Relaxed point defects in In4Sb3P (Pmm2)

Each is one defect in a periodic cell, named by the atoms that it adds and removes. Nearby atoms may have rearranged, and its site needn't be the most stable one. Unless it was free, the lattice is the bulk crystal's, which may come from another functional.

One P vacancy (In24P5Sb18, charge -3), relaxed in r2SCAN+rVV10:
47
Lattice="0 9.0097 -6.3495 0 9.0097 6.3495 13.478 0 0" pbc="T T T"
In 8.986 9.033 -6.247
Sb 6.641 9.008 -4.685
Sb 11.331 9.008 -4.685
Sb 2.248 8.945 -4.644
In 2.247 11.731 -3.858
In 2.247 6.536 -3.115
In 6.664 6.581 -3.144
In 11.307 6.581 -3.144
In 6.693 11.44 -3.119
In 11.279 11.44 -3.119
Sb 0.214 11.388 -1.669
Sb 4.28 11.387 -1.669
Sb 0.216 15.645 -1.665
Sb 4.277 15.644 -1.665
Sb 8.986 2.357 -1.51
Sb 8.986 6.65 -1.513
Sb 8.986 11.314 -1.479
Sb 8.986 15.717 -1.482
Sb 0.026 2.515 -1.374
Sb 4.467 2.515 -1.375
Sb 0.028 6.502 -1.366
Sb 4.466 6.5 -1.366
In 0.089 9.036 -0.111
In 4.403 9.035 -0.111
In 8.986 8.982 0.098
In 0.033 13.515 0.199
In 4.46 13.514 0.199
In 8.986 4.505 0.34
In 8.986 13.515 0.296
In 0.25 4.503 0.843
In 4.244 4.503 0.844
P 2.247 13.516 1.648
P 6.703 13.513 1.638
P 11.269 13.514 1.638
P 6.767 4.505 1.693
P 11.206 4.505 1.693
Sb 6.641 9.011 1.661
Sb 11.33 9.011 1.662
Sb 2.247 9.074 1.709
In 2.246 6.28 2.487
In 6.69 6.579 3.231
In 11.282 6.579 3.232
In 6.667 11.432 3.206
In 11.304 11.433 3.206
In 2.246 11.481 3.23
In 0.086 8.987 6.237
In 4.407 8.987 6.235

One P vacancy (In24P5Sb18, charge +1), relaxed in r2SCAN+rVV10:
47
Lattice="0 9.0097 -6.3495 0 9.0097 6.3495 13.478 0 0" pbc="T T T"
Sb 6.703 8.991 -4.707
Sb 11.267 8.985 -4.747
Sb 2.254 9.093 -4.575
In 2.252 6.543 -3.178
In 6.754 6.593 -3.164
In 11.202 6.609 -3.19
In 6.766 11.374 -3.165
In 11.257 11.356 -3.185
In 2.306 11.689 -3.216
Sb 0.222 15.615 -1.643
Sb 4.393 15.657 -1.557
Sb 0.011 2.277 -1.525
Sb 4.457 2.366 -1.454
Sb 8.984 2.377 -1.487
Sb 4.479 6.728 -1.483
Sb 8.98 6.686 -1.478
Sb -0.001 6.753 -1.514
Sb 0.045 11.413 -1.539
Sb 4.518 11.418 -1.5
Sb 9.015 11.353 -1.504
Sb 9.025 15.683 -1.504
In 8.974 0.007 0.003
In 12.868 4.509 -0.011
In 8.966 9.033 0.041
In 4.41 9.077 0.041
In 0.103 17.927 -0.016
In 4.41 17.989 -0.003
In 0.099 9.083 0.059
In 8.909 4.528 0.314
In 4.732 4.563 0.273
In 8.989 13.526 0.301
In 4.522 13.573 0.307
In 13.463 13.571 0.271
P 2.247 13.499 1.633
Sb 6.707 9.038 1.693
Sb 11.25 9.017 1.655
P 6.742 13.524 1.677
P 11.242 13.528 1.66
P 6.785 4.529 1.781
P 11.076 4.514 1.757
Sb 2.267 8.834 1.802
In 2.388 5.952 2.84
In 2.262 11.413 3.141
In 11.311 6.64 3.236
In 11.214 11.427 3.153
In 6.729 11.454 3.207
In 6.732 6.652 3.26

One P vacancy (In24P5Sb18, charge -1), relaxed in r2SCAN+rVV10:
47
Lattice="0 9.0097 -6.3495 0 9.0097 6.3495 13.478 0 0" pbc="T T T"
In 9.049 9.007 -6.268
Sb 11.39 8.906 -4.699
Sb 2.178 8.988 -4.651
Sb 6.733 9.073 -4.677
In 1.784 11.667 -3.601
In 6.741 6.609 -3.231
In 11.177 11.345 -3.165
In 6.651 11.513 -3.155
In 2.218 6.549 -3.115
In 11.319 6.533 -3.062
Sb 4.174 11.546 -1.802
Sb 8.997 2.335 -1.506
Sb 13.45 2.308 -1.517
Sb 4.523 6.71 -1.515
Sb 8.971 6.679 -1.504
Sb 8.917 11.327 -1.497
Sb 13.427 11.261 -1.475
Sb 9.055 15.699 -1.499
Sb 4.529 15.77 -1.475
Sb 4.411 2.63 -1.278
Sb 0.082 6.381 -1.271
In 4.388 9.193 -0.209
In 4.439 0.126 0.027
In 0.048 8.883 0.025
In 8.929 9.011 0.086
In 0.032 13.504 0.228
In 4.462 13.529 0.228
In 8.984 4.506 0.29
In 8.987 13.514 0.292
In 0.128 4.142 0.678
In 4.378 4.865 0.67
P 6.705 13.498 1.64
P 11.267 13.532 1.64
P 11.18 4.422 1.675
P 6.792 4.589 1.684
Sb 11.241 8.947 1.682
Sb 2.318 9.031 1.684
Sb 6.585 9.114 1.65
P 2.247 13.513 1.655
In 2.71 6.336 2.727
In 11.23 11.413 3.123
In 11.321 6.498 3.195
In 6.786 6.677 3.195
In 2.272 11.46 3.226
In 6.651 11.486 3.287
Sb 0.319 6.478 4.551
In 0.111 8.832 6.14

One P vacancy (In24P5Sb18, charge -2, atomic moments summing to 0.5 μB), relaxed in r2SCAN+rVV10:
47
Lattice="0 9.0097 -6.3495 0 9.0097 6.3495 13.478 0 0" pbc="T T T"
In 9.014 9.024 -6.261
Sb 2.223 8.978 -4.651
Sb 6.686 9.028 -4.682
Sb 11.353 8.968 -4.691
In 2.07 11.731 -3.735
In 6.702 6.591 -3.175
In 2.243 6.543 -3.115
In 11.303 6.56 -3.119
In 11.243 11.405 -3.138
In 6.687 11.467 -3.143
Sb 4.26 11.448 -1.715
Sb 0.235 15.583 -1.712
Sb 0.113 11.341 -1.592
Sb 4.365 15.691 -1.598
Sb 8.988 2.353 -1.504
Sb 8.983 6.662 -1.505
Sb 8.962 11.318 -1.491
Sb 9.007 15.712 -1.491
Sb 0.006 2.446 -1.425
Sb 4.494 6.572 -1.422
Sb 4.447 2.548 -1.343
Sb 0.047 6.465 -1.338
In 4.405 9.084 -0.151
In 0.062 8.977 -0.055
In 8.961 8.997 0.09
In 0.03 13.51 0.216
In 4.463 13.524 0.212
In 8.986 4.507 0.324
In 8.986 13.514 0.286
In 0.209 4.385 0.783
In 4.293 4.626 0.778
P 6.705 13.512 1.635
P 11.266 13.516 1.637
P 6.778 4.539 1.687
P 11.197 4.474 1.684
Sb 2.274 9.038 1.689
Sb 11.288 8.993 1.673
Sb 6.622 9.054 1.66
P 2.247 13.512 1.651
In 2.413 6.268 2.593
In 11.284 6.55 3.211
In 6.721 6.616 3.218
In 11.271 11.428 3.181
In 2.252 11.463 3.226
In 6.668 11.459 3.234
In 0.095 8.937 6.197
In 4.427 9.04 6.293

One P vacancy (In24P5Sb18, charge -4, atomic moments summing to 0.5 μB), relaxed in r2SCAN+rVV10:
47
Lattice="0 9.0097 -6.3495 0 9.0097 6.3495 13.478 0 0" pbc="T T T"
In 8.986 9.054 -6.291
Sb 6.674 9.044 -4.683
Sb 11.298 9.044 -4.683
Sb 2.247 9.075 -4.603
In 2.247 11.91 -3.753
In 2.247 6.596 -3.183
In 6.675 6.603 -3.17
In 11.297 6.603 -3.17
In 6.668 11.465 -3.102
In 11.303 11.466 -3.102
Sb 0.205 11.364 -1.6
Sb 4.288 11.365 -1.6
Sb 0.205 15.671 -1.598
Sb 4.288 15.67 -1.598
Sb 8.985 2.385 -1.522
Sb 8.986 6.62 -1.523
Sb 8.986 11.323 -1.487
Sb 8.985 15.707 -1.489
Sb 0.027 2.484 -1.44
Sb 4.467 2.484 -1.44
Sb 0.025 6.528 -1.434
Sb 4.468 6.529 -1.434
In 0.088 9.002 -0.07
In 4.406 9.003 -0.069
In 8.986 8.961 0.056
In 0.02 13.517 0.221
In 4.473 13.517 0.222
In 8.986 13.515 0.294
In 8.985 4.503 0.391
In 0.322 4.502 0.722
In 4.17 4.502 0.722
P 6.726 13.513 1.645
P 11.246 13.513 1.645
P 6.716 4.505 1.671
P 11.254 4.505 1.671
Sb 2.247 8.941 1.747
Sb 6.672 8.978 1.662
Sb 11.3 8.978 1.663
P 2.246 13.516 1.651
In 2.246 6.1 2.597
In 6.666 6.556 3.246
In 11.304 6.556 3.247
In 2.247 11.42 3.16
In 6.676 11.411 3.18
In 11.295 11.412 3.181
In 0.083 9.018 6.282
In 4.411 9.018 6.282

One Sb vacancy (In24P6Sb17, charge +3), relaxed in r2SCAN+rVV10:
47
Lattice="0 9.0097 -6.3495 0 9.0097 6.3495 13.478 0 0" pbc="T T T"
In 8.985 9.011 -6.333
Sb 6.75 9.011 -4.596
Sb 11.221 9.013 -4.598
In 6.795 6.523 -3.22
In 11.177 6.527 -3.22
In 6.795 11.496 -3.219
In 11.177 11.497 -3.221
In 2.246 6.061 -2.85
In 2.246 11.961 -2.853
Sb 0.019 2.435 -1.516
Sb 4.481 2.434 -1.514
Sb 8.988 2.35 -1.482
Sb 4.578 6.676 -1.527
Sb 8.986 6.68 -1.511
Sb 13.394 6.679 -1.527
Sb 4.579 11.35 -1.527
Sb 8.987 11.339 -1.511
Sb 13.39 11.35 -1.526
Sb 0.019 15.587 -1.514
Sb 4.475 15.586 -1.513
Sb 8.985 15.673 -1.481
In 4.525 9.012 0.007
In 8.986 9.009 0.013
In 13.449 9.013 0.009
In 8.986 4.528 0.263
In 4.545 4.55 0.34
In 13.426 4.551 0.338
In 4.544 13.47 0.343
In 8.987 13.492 0.263
In 13.428 13.472 0.344
P 6.775 4.546 1.646
P 11.197 4.547 1.645
P 2.247 4.605 1.61
Sb 2.249 9.013 1.602
P 2.248 13.413 1.617
P 6.775 13.474 1.646
P 11.198 13.476 1.647
Sb 6.748 9.01 1.689
Sb 11.224 9.01 1.689
In 2.247 6.69 3.142
In 2.251 11.329 3.147
In 6.766 6.598 3.181
In 11.205 6.598 3.181
In 6.77 11.421 3.179
In 11.207 11.421 3.179
In 4.951 9.009 6.026
In 13.02 9.011 6.023

One Sb vacancy (In24P6Sb17, charge -3), relaxed in r2SCAN+rVV10:
47
Lattice="0 9.0097 -6.3495 0 9.0097 6.3495 13.478 0 0" pbc="T T T"
In 0.505 9.014 -5.504
In 3.99 9.013 -5.506
Sb 6.764 9.012 -4.717
Sb 11.21 9.012 -4.716
In 2.247 6.934 -3.838
In 2.247 11.086 -3.838
In 6.704 6.608 -3.172
In 11.27 6.608 -3.173
In 6.7 11.411 -3.171
In 11.273 11.411 -3.171
Sb 0.187 6.69 -1.7
Sb 4.307 6.69 -1.701
Sb 0.188 11.331 -1.695
Sb 4.306 11.332 -1.695
Sb 8.986 2.391 -1.542
Sb 8.987 6.625 -1.511
Sb 8.987 11.401 -1.516
Sb 8.986 15.63 -1.535
Sb 0.055 2.135 -1.322
Sb 4.439 2.135 -1.321
Sb 0.051 15.891 -1.327
Sb 4.443 15.891 -1.327
In 0.053 9.007 -0.097
In 4.443 9.008 -0.097
In 8.987 9.013 -0.011
In 0.062 4.538 0.172
In 4.432 4.538 0.171
In 0.058 13.484 0.166
In 4.436 13.484 0.166
In 8.986 4.517 0.367
In 8.986 13.501 0.371
P 2.247 4.572 1.64
Sb 6.69 9.011 1.635
Sb 11.283 9.01 1.635
P 2.247 13.452 1.633
P 6.676 4.534 1.657
P 11.296 4.534 1.657
Sb 2.248 9.014 1.69
P 6.676 13.484 1.658
P 11.297 13.484 1.658
In 6.628 6.607 3.231
In 11.343 6.606 3.231
In 6.625 11.41 3.232
In 11.347 11.41 3.231
In 2.247 6.585 3.265
In 2.247 11.443 3.264
In 8.987 9.012 6.282

One Sb vacancy (In24P6Sb17, charge +1), relaxed in r2SCAN+rVV10:
47
Lattice="0 9.0097 -6.3495 0 9.0097 6.3495 13.478 0 0" pbc="T T T"
In 0.711 9.012 -6.23
In 3.756 9.011 -6.222
Sb 6.49 9.013 -4.881
Sb 11.471 9.014 -4.881
In 6.773 6.663 -3.318
In 11.201 6.662 -3.317
In 6.773 11.357 -3.311
In 11.202 11.359 -3.312
In 2.251 6.123 -2.898
In 2.25 11.904 -2.905
Sb 8.987 6.688 -1.591
Sb 8.988 11.332 -1.589
Sb 0.046 2.298 -1.457
Sb 4.451 2.292 -1.451
Sb 8.984 2.389 -1.471
Sb 4.588 6.685 -1.543
Sb 13.389 6.687 -1.546
Sb 4.586 11.339 -1.54
Sb 13.39 11.338 -1.543
Sb 8.985 15.636 -1.473
Sb 0.049 15.723 -1.454
Sb 4.449 15.729 -1.449
In 0.03 9.011 0.027
In 4.466 9.011 0.029
In 8.989 9.008 -0.044
In 4.557 4.503 0.271
In 13.417 4.506 0.273
In 8.987 4.586 0.299
In 8.987 13.438 0.296
In 4.55 13.519 0.275
In 13.425 13.515 0.277
P 2.248 4.566 1.56
P 2.249 13.458 1.574
P 6.747 4.553 1.685
P 11.227 4.555 1.685
Sb 2.247 9.007 1.71
Sb 6.757 9.011 1.656
Sb 11.22 9.011 1.658
P 6.746 13.467 1.681
P 11.228 13.467 1.682
In 2.252 6.571 3.176
In 6.722 6.64 3.226
In 11.25 6.641 3.228
In 2.251 11.44 3.177
In 6.726 11.381 3.223
In 11.245 11.381 3.224
In 8.978 9.012 6.343

One Sb vacancy (In24P6Sb17, charge -1), relaxed in r2SCAN+rVV10:
47
Lattice="0 9.0097 -6.3495 0 9.0097 6.3495 13.478 0 0" pbc="T T T"
In 4.074 8.587 -5.771
In 0.417 9.432 -5.762
Sb 6.723 8.947 -4.699
Sb 11.249 9.077 -4.689
In 2.603 6.83 -3.668
In 1.881 11.184 -3.673
In 6.767 6.528 -3.195
In 11.31 6.638 -3.19
In 6.658 11.377 -3.192
In 11.207 11.495 -3.19
Sb 0.279 6.816 -1.813
Sb 4.213 11.21 -1.811
Sb 4.496 6.597 -1.554
Sb 8.993 2.4 -1.492
Sb 13.47 2.368 -1.481
Sb 9.038 6.63 -1.533
Sb 8.932 11.394 -1.537
Sb 13.476 11.425 -1.548
Sb 8.982 15.628 -1.485
Sb 4.503 15.651 -1.488
Sb 4.365 2.026 -1.214
Sb 0.13 15.998 -1.215
In 0.043 9.028 -0.073
In 4.454 8.993 -0.08
In 8.985 9.013 -0.035
In 0.065 4.676 0.119
In 4.433 13.345 0.118
In 4.435 4.433 0.277
In 0.061 13.588 0.274
In 9.039 4.554 0.376
In 8.936 13.469 0.374
P 2.185 4.568 1.64
Sb 6.706 9.025 1.633
Sb 11.266 8.996 1.634
P 2.308 13.455 1.641
P 11.252 13.526 1.649
P 6.721 4.494 1.651
P 11.347 4.635 1.677
Sb 2.251 9.012 1.685
P 6.628 13.387 1.676
In 2.206 6.597 3.249
In 6.735 6.599 3.152
In 11.243 11.42 3.15
In 11.355 6.679 3.329
In 6.618 11.342 3.325
In 2.289 11.426 3.253
In 8.989 9.015 6.315

One Sb vacancy (In24P6Sb17, charge -2, atomic moments summing to 0.5 μB), relaxed in r2SCAN+rVV10:
47
Lattice="0 9.0097 -6.3495 0 9.0097 6.3495 13.478 0 0" pbc="T T T"
In 3.997 8.809 -5.634
In 0.502 9.209 -5.621
Sb 6.728 8.977 -4.714
Sb 11.245 9.047 -4.71
In 2.401 6.888 -3.755
In 2.088 11.134 -3.752
In 6.724 6.569 -3.183
In 11.284 6.631 -3.188
In 6.685 11.388 -3.189
In 11.249 11.452 -3.181
Sb 0.22 6.756 -1.753
Sb 4.274 11.265 -1.749
Sb 4.383 6.638 -1.638
Sb 0.107 11.383 -1.631
Sb 8.984 2.396 -1.514
Sb 9.006 6.634 -1.527
Sb 8.964 11.392 -1.532
Sb 8.99 15.631 -1.507
Sb 0.027 2.237 -1.389
Sb 4.47 15.782 -1.396
Sb 4.397 2.086 -1.271
Sb 0.097 15.94 -1.273
In 0.047 9.029 -0.085
In 4.447 8.988 -0.087
In 8.986 9.013 -0.015
In 0.063 4.601 0.143
In 4.435 13.417 0.14
In 4.435 4.487 0.221
In 0.057 13.535 0.217
In 9.013 4.541 0.366
In 8.961 13.48 0.366
P 2.22 4.574 1.636
Sb 6.695 9.009 1.638
Sb 11.277 9.011 1.64
P 2.274 13.451 1.633
P 6.7 4.515 1.652
P 11.321 4.586 1.666
Sb 2.247 9.013 1.686
P 6.653 13.434 1.666
P 11.274 13.506 1.654
In 6.682 6.596 3.203
In 11.295 11.421 3.202
In 2.233 6.59 3.254
In 11.352 6.646 3.281
In 2.262 11.435 3.256
In 6.62 11.371 3.278
In 8.988 9.014 6.306

One Sb vacancy (In24P6Sb17, charge -4, atomic moments summing to 0.5 μB), relaxed in r2SCAN+rVV10:
47
Lattice="0 9.0097 -6.3495 0 9.0097 6.3495 13.478 0 0" pbc="T T T"
In 8.986 9.01 -6.288
In 0.705 9.011 -5.618
In 3.789 9.011 -5.618
Sb 6.611 9.012 -4.782
Sb 11.361 9.012 -4.782
In 2.248 6.973 -3.717
In 2.248 11.041 -3.722
In 6.684 6.649 -3.177
In 11.288 6.648 -3.177
In 6.683 11.371 -3.175
In 11.289 11.371 -3.174
Sb 0.167 6.668 -1.632
Sb 4.328 6.669 -1.632
Sb 0.17 11.356 -1.633
Sb 4.326 11.356 -1.632
Sb 8.986 2.335 -1.548
Sb 8.986 6.648 -1.527
Sb 8.986 11.374 -1.528
Sb 8.987 15.686 -1.546
Sb 0.046 2.152 -1.375
Sb 4.449 2.152 -1.374
Sb 0.043 15.875 -1.374
Sb 4.453 15.876 -1.375
In 0.051 9.011 -0.068
In 4.443 9.012 -0.068
In 8.986 9.011 0.015
In 0.054 4.503 0.195
In 4.44 4.504 0.195
In 0.049 13.519 0.19
In 4.446 13.52 0.191
In 8.987 4.487 0.313
In 8.986 13.531 0.313
P 2.247 4.514 1.65
P 6.703 4.494 1.648
P 11.27 4.494 1.649
P 2.247 13.509 1.642
P 11.269 13.524 1.65
Sb 2.247 9.014 1.711
Sb 6.694 9.011 1.657
Sb 11.278 9.011 1.657
P 6.704 13.524 1.65
In 2.248 6.542 3.239
In 6.637 6.571 3.213
In 11.337 6.571 3.213
In 6.636 11.445 3.214
In 11.337 11.446 3.214
In 2.247 11.486 3.236

One In vacancy (In23P6Sb18, charge -3), loosely relaxed in r2SCAN+rVV10:
47
Lattice="0 9.0097 -6.3495 0 9.0097 6.3495 13.478 0 0" pbc="T T T"
In 4.321 9.012 -6.222
In 9.163 9.012 -6.225
Sb 1.791 9.01 -4.912
Sb 11.691 9.012 -4.914
Sb 6.743 9.014 -4.727
In 2.198 6.723 -3.265
In 11.28 6.726 -3.263
In 2.2 11.294 -3.265
In 11.281 11.296 -3.266
In 6.741 6.602 -3.177
In 6.742 11.422 -3.175
Sb 4.439 2.328 -1.517
Sb 9.044 2.329 -1.518
Sb 0.001 6.618 -1.491
Sb 4.45 6.668 -1.541
Sb 9.03 6.67 -1.538
Sb 0.001 11.408 -1.494
Sb 4.45 11.356 -1.54
Sb 9.032 11.357 -1.539
Sb 4.438 15.698 -1.517
Sb 9.044 15.698 -1.518
Sb 0.002 1.977 -1.328
Sb 0.002 16.047 -1.321
In 0 9.014 -0.004
In 4.467 9.011 0.012
In 9.013 9.013 0.014
In 0.003 4.352 0.187
In 0.001 13.668 0.186
In 4.451 4.499 0.29
In 9.03 4.499 0.291
In 4.451 13.526 0.289
In 9.028 13.527 0.289
P 6.741 4.518 1.648
P 6.74 13.506 1.648
P 2.213 4.476 1.664
P 11.27 4.477 1.664
Sb 2.236 9.012 1.711
Sb 6.739 9.012 1.682
Sb 11.243 9.015 1.713
P 2.212 13.544 1.663
P 11.267 13.547 1.662
In 2.087 6.54 3.224
In 11.395 6.541 3.224
In 6.741 6.585 3.221
In 6.741 11.438 3.22
In 2.09 11.481 3.223
In 11.393 11.486 3.223

One In vacancy (In23P6Sb18, charge -2, atomic moments summing to 0.5 μB), loosely relaxed in r2SCAN+rVV10:
47
Lattice="0 9.0097 -6.3495 0 9.0097 6.3495 13.478 0 0" pbc="T T T"
In 4.38 9.006 -6.216
In 9.1 9.007 -6.215
Sb 1.81 9.029 -4.985
Sb 11.671 9.029 -4.985
Sb 6.74 9.014 -4.665
In 2.194 6.687 -3.322
In 11.29 6.684 -3.321
In 2.196 11.334 -3.315
In 11.287 11.335 -3.313
In 6.741 6.575 -3.173
In 6.741 11.452 -3.174
Sb 4.433 6.683 -1.571
Sb 9.049 6.682 -1.572
Sb 4.434 11.35 -1.568
Sb 9.047 11.349 -1.568
Sb 4.472 2.329 -1.48
Sb 9.009 2.329 -1.481
Sb 0.004 6.654 -1.545
Sb 0.003 11.377 -1.54
Sb 4.462 15.692 -1.487
Sb 9.019 15.693 -1.486
Sb 0.001 16.002 -1.256
Sb -0.001 2.04 -1.248
In 0.002 9.017 -0.001
In 4.467 9.016 -0.001
In 9.015 9.014 -0.002
In 0 4.433 0.219
In 0.002 13.598 0.195
In 4.445 4.535 0.285
In 9.035 4.534 0.285
In 4.447 13.493 0.289
In 9.033 13.493 0.289
P 6.74 4.538 1.633
P 6.74 13.489 1.638
P 2.209 4.543 1.675
P 11.271 4.544 1.676
Sb 2.237 9.005 1.714
Sb 6.742 9.01 1.665
Sb 11.245 9.004 1.712
P 2.201 13.474 1.679
P 11.28 13.474 1.677
In 6.741 6.589 3.214
In 6.74 11.429 3.206
In 2.118 6.582 3.279
In 11.363 6.583 3.28
In 2.14 11.419 3.279
In 11.34 11.418 3.276

One interstitial P atom (In24P7Sb18, charge +1), loosely relaxed in r2SCAN+rVV10:
49
Lattice="0 9.0097 -6.3495 0 9.0097 6.3495 13.478 0 0" pbc="T T T"
Sb 6.765 9.09 -4.82
Sb 2.209 8.995 -4.684
Sb 11.248 8.881 -4.627
In 6.699 6.701 -3.316
In 6.81 11.473 -3.264
In 11.318 6.454 -3.158
In 2.31 6.592 -3.188
In 2.312 11.376 -3.159
In 11.456 11.235 -3.012
Sb 8.947 6.756 -1.642
Sb 9.043 11.372 -1.565
Sb 8.973 15.547 -1.591
Sb 13.403 15.584 -1.59
Sb 0.109 2.208 -1.549
Sb 9.287 2.31 -1.513
Sb 4.488 2.402 -1.511
Sb 0.069 6.561 -1.504
Sb 4.544 6.718 -1.513
Sb 4.594 11.345 -1.532
Sb 0.186 11.261 -1.361
Sb 4.427 15.679 -1.411
In 9.073 17.893 -0.079
In 4.432 0.056 -0.005
In 4.562 9.05 0.045
In 8.941 9.056 -0.018
In 13.442 17.892 -0.01
In 0.077 8.87 0.051
In 0.115 4.363 0.211
In 4.233 4.556 0.25
In 8.166 4.896 0.197
In 0.061 13.516 0.292
In 4.535 13.461 0.306
In 9.015 13.466 0.298
P 9.732 3.092 0.932
Sb 11.225 8.908 1.596
P 11.282 13.456 1.614
P 11.472 4.229 1.658
P 2.167 4.467 1.725
Sb 2.32 8.941 1.696
P 2.291 13.516 1.654
P 6.785 13.542 1.661
P 6.278 4.639 1.786
Sb 6.792 9.14 1.778
In 11.174 6.448 3.033
In 11.444 11.342 3.033
In 2.311 11.397 3.095
In 2.245 6.555 3.214
In 6.618 6.723 3.25
In 6.826 11.587 3.322

One interstitial P atom (In24P7Sb18, charge -1), loosely relaxed in r2SCAN+rVV10:
49
Lattice="0 9.0097 -6.3495 0 9.0097 6.3495 13.478 0 0" pbc="T T T"
In 0.077 9.151 -6.204
Sb 11.15 9.143 -4.751
Sb 6.677 8.972 -4.659
Sb 2.327 8.864 -4.555
In 11.111 6.684 -3.388
In 2.23 6.482 -3.082
In 6.615 6.581 -3.085
In 2.431 11.308 -3.078
In 6.783 11.345 -3.106
In 11.255 11.461 -3.126
Sb 13.286 6.818 -1.703
Sb 8.984 2.383 -1.572
Sb 8.986 6.629 -1.566
Sb 0.081 11.445 -1.54
Sb 4.41 15.579 -1.541
Sb 4.595 11.24 -1.352
Sb 9.028 11.337 -1.443
Sb 8.944 15.692 -1.438
Sb 13.372 15.787 -1.353
Sb 0.082 2.542 -1.33
Sb 4.424 6.466 -1.335
In 8.883 0.078 -0.022
In 9.081 8.936 -0.017
In 0.04 9.069 -0.042
In 4.448 17.957 -0.043
In 4.419 8.863 0.141
In 4.843 4.148 0.291
In 8.981 4.503 0.284
In 13.114 4.863 0.285
In 4.499 13.484 0.329
In 8.989 13.512 0.331
In 13.471 13.544 0.328
P 2.549 3.458 1.067
P 1.927 5.549 1.066
Sb 6.815 8.879 1.605
Sb 11.29 9.05 1.691
P 2.246 13.512 1.663
P 6.745 13.547 1.664
P 11.23 13.481 1.67
P 6.88 4.444 1.771
P 11.082 4.566 1.771
Sb 2.167 9.143 1.789
In 6.854 11.339 2.963
In 6.718 6.558 3.227
In 11.184 6.675 3.242
In 2.056 6.701 3.27
In 11.365 11.438 3.272
In 2.267 11.526 3.261
Sb 4.684 11.205 4.651

One interstitial P atom (In24P7Sb18, charge -3), loosely relaxed in r2SCAN+rVV10:
49
Lattice="0 9.0097 -6.3495 0 9.0097 6.3495 13.478 0 0" pbc="T T T"
In 8.996 9.003 -6.246
Sb 2.248 9.163 -4.817
Sb 6.75 9.08 -4.576
Sb 11.229 9.089 -4.567
In 2.246 6.743 -3.383
In 6.959 11.631 -3.26
In 10.996 11.638 -3.238
In 6.786 6.599 -3.122
In 11.183 6.603 -3.122
In 2.247 11.457 -3.065
Sb 0.047 2.399 -1.569
Sb 4.444 2.39 -1.578
Sb 0.083 6.736 -1.629
Sb 4.408 6.742 -1.63
Sb 8.988 2.344 -1.451
Sb 4.643 11.427 -1.544
Sb 13.33 11.429 -1.544
Sb 4.558 15.661 -1.472
Sb 8.987 15.714 -1.454
Sb 13.429 15.665 -1.464
Sb 8.985 6.66 -1.372
Sb 8.976 10.969 -1.177
In 13.37 9.052 -0.051
In 4.602 0.057 -0.025
In 13.372 0.062 -0.022
In 4.608 9.053 -0.046
In 4.16 4.6 0.142
In 0.313 4.605 0.161
In 8.992 13.401 0.221
In 0.013 13.515 0.347
In 4.488 13.516 0.347
In 8.977 4.475 0.401
In 8.992 8.814 0.487
P 6.319 4.487 1.317
P 11.631 4.494 1.34
Sb 2.248 8.972 1.53
P 2.25 13.505 1.685
P 6.762 13.542 1.68
P 11.214 13.546 1.68
P 2.244 4.562 1.777
Sb 6.601 8.878 1.91
Sb 11.38 8.885 1.909
P 8.97 4.245 2.901
In 6.779 6.246 3.111
In 11.202 6.266 3.128
In 2.243 11.328 3.072
In 2.252 6.67 3.25
In 6.764 11.453 3.189
In 11.212 11.458 3.19

One interstitial P atom (In24P7Sb18, charge +2, atomic moments summing to 0.5 μB), loosely relaxed in r2SCAN+rVV10:
49
Lattice="0 9.0097 -6.3495 0 9.0097 6.3495 13.478 0 0" pbc="T T T"
Sb 6.741 9.067 -4.798
Sb 2.21 8.967 -4.694
Sb 11.238 8.93 -4.646
In 6.729 6.677 -3.286
In 11.352 6.477 -3.194
In 2.313 6.578 -3.174
In 2.333 11.362 -3.205
In 6.793 11.424 -3.237
In 11.445 11.257 -2.959
Sb 0.115 2.229 -1.564
Sb 9.01 6.804 -1.644
Sb 8.952 15.557 -1.57
Sb 13.404 15.584 -1.575
Sb 4.46 2.383 -1.489
Sb 9.205 2.371 -1.501
Sb 0.067 6.605 -1.498
Sb 4.558 6.704 -1.514
Sb 4.574 11.351 -1.525
Sb 9.024 11.385 -1.547
Sb 0.224 11.274 -1.386
Sb 4.448 15.651 -1.44
In 9.031 17.908 -0.067
In 4.545 9.04 0.02
In 8.963 9.081 0.013
In 13.444 17.925 -0.025
In 8.167 4.85 0.053
In 0.064 8.909 0.072
In 0.128 4.383 0.189
In 4.274 4.554 0.258
In 0.068 13.507 0.293
In 4.54 13.468 0.313
In 9.009 13.473 0.322
P 9.775 2.998 1.015
P 11.439 4.253 1.632
Sb 11.228 8.944 1.641
P 11.285 13.464 1.606
P 2.183 4.473 1.716
Sb 2.324 8.937 1.696
Sb 6.776 9.1 1.749
P 2.294 13.518 1.652
P 6.787 13.528 1.677
P 6.373 4.579 1.761
In 11.161 6.491 3.082
In 2.316 11.397 3.075
In 11.41 11.397 3.089
In 2.236 6.553 3.219
In 6.635 6.689 3.218
In 6.734 11.525 3.273
In 4.43 9.028 6.33

One interstitial P atom (In24P7Sb18, charge -2, atomic moments summing to 0.5 μB), loosely relaxed in r2SCAN+rVV10:
49
Lattice="0 9.0097 -6.3495 0 9.0097 6.3495 13.478 0 0" pbc="T T T"
Sb 2.246 9.206 -4.77
Sb 6.82 8.998 -4.685
Sb 11.153 9.003 -4.68
In 2.242 6.745 -3.396
In 6.864 11.462 -3.279
In 11.089 11.457 -3.254
P 8.977 12.831 -3.336
In 6.781 6.619 -3.108
In 11.191 6.619 -3.113
In 2.249 11.538 -3.103
Sb 0.083 6.797 -1.634
Sb 4.405 6.801 -1.639
Sb 8.989 15.475 -1.634
Sb 8.986 2.305 -1.474
Sb 4.481 2.446 -1.537
Sb 0.012 2.45 -1.537
Sb 4.61 11.451 -1.546
Sb 13.365 11.451 -1.548
Sb 8.988 6.519 -1.372
Sb 0.031 15.725 -1.428
Sb 4.47 15.721 -1.432
Sb 8.972 10.959 -1.115
In 4.564 0.111 0.005
In 13.405 0.116 0.007
In 4.55 9.096 -0.038
In 13.426 9.096 -0.04
In 0.209 4.688 0.171
In 4.277 4.69 0.161
In 8.986 13.367 0.288
In 4.504 13.542 0.34
In 13.471 13.54 0.338
In 8.993 8.667 0.421
In 8.988 4.347 0.484
P 6.405 4.535 1.451
P 11.562 4.526 1.467
Sb 2.247 9.055 1.594
P 2.247 4.604 1.695
P 2.247 13.518 1.664
P 6.75 13.575 1.69
P 11.223 13.574 1.687
Sb 6.618 8.947 1.848
Sb 11.363 8.947 1.851
In 6.623 6.406 3.15
In 11.358 6.409 3.153
In 2.249 6.687 3.194
In 2.246 11.412 3.155
In 6.759 11.481 3.181
In 11.213 11.482 3.18
In 8.99 8.842 6.217
